Relaxed point defects in Si5O2N2 (P21)

Each is one defect in a periodic cell, named by the atoms that it adds and removes. Nearby atoms may have rearranged, and its site needn't be the most stable one. Unless it was free, the lattice is the bulk crystal's, which may come from another functional.

One N vacancy (N15O16Si40, net moment 1 μB), relaxed in r2SCAN:
71
Lattice="-10.9816 0 -0.0463 5.4908 9.8114 0.0231 16.4828 0 -10.0074" pbc="T T T"
Si 15.088 2.444 -9.87
Si 9.617 7.348 -9.87
Si 15.116 7.373 -9.869
Si 9.594 2.49 -9.803
Si 5.972 1.567 -8.811
Si 13.215 8.165 -8.771
Si 11.499 1.652 -8.71
Si 7.611 3.244 -8.706
Si 13.209 3.277 -8.749
Si 11.504 6.538 -8.737
Si 16.988 6.57 -8.704
Si 18.715 8.193 -8.707
O 5.671 1.029 -7.269
O 11.227 1.148 -7.158
O 13.545 3.791 -7.225
O 11.224 6.017 -7.191
O 5.652 6.1 -7.202
O 13.557 8.646 -7.237
O 8.092 8.718 -7.235
O 7.603 3.658 -7.109
Si 6.053 1.357 -5.71
Si 2.269 3.921 -5.684
Si 6.05 6.419 -5.651
Si 13.211 8.785 -5.661
Si 7.738 8.862 -5.657
Si 0.586 1.457 -5.639
Si 11.556 6.319 -5.623
Si 7.458 3.934 -5.505
N 7.574 0.641 -5.297
N 2.106 0.723 -5.258
N 0.73 3.15 -5.309
N 2.093 5.586 -5.274
N 7.568 5.666 -5.315
N 11.701 8.012 -5.299
N 6.209 8.109 -5.337
N 3.616 3.158 -4.86
N 3.466 8.046 -4.774
N 4.84 0.641 -4.7
N -0.676 0.715 -4.709
N 8.84 3.151 -4.741
N 10.3 5.584 -4.687
N 4.845 5.653 -4.666
N 8.955 8.055 -4.735
Si -2.217 1.459 -4.405
Si 3.378 1.503 -4.372
Si -0.582 3.89 -4.417
Si 5.148 3.954 -4.42
Si 8.794 6.384 -4.359
Si 4.96 8.825 -4.385
Si 3.312 6.381 -4.344
Si 10.473 8.77 -4.343
O -2.603 1.293 -2.838
O 3.009 1.446 -2.79
O -0.26 3.573 -2.849
O 5.374 3.551 -2.841
O -2.561 6.213 -2.836
O 2.921 6.247 -2.776
O -0.173 8.476 -2.824
O 5.284 8.484 -2.826
Si -2.249 0.809 -1.306
Si -7.702 0.869 -1.314
Si -5.988 4.069 -1.345
Si -0.533 4.089 -1.301
Si -2.23 5.73 -1.299
Si 3.266 5.699 -1.263
Si -0.512 9.021 -1.298
Si 4.962 8.987 -1.286
Si -4.132 0.016 -0.166
Si -4.126 4.911 -0.194
Si -4.116 9.791 -0.236
Si 1.352 4.901 -0.142
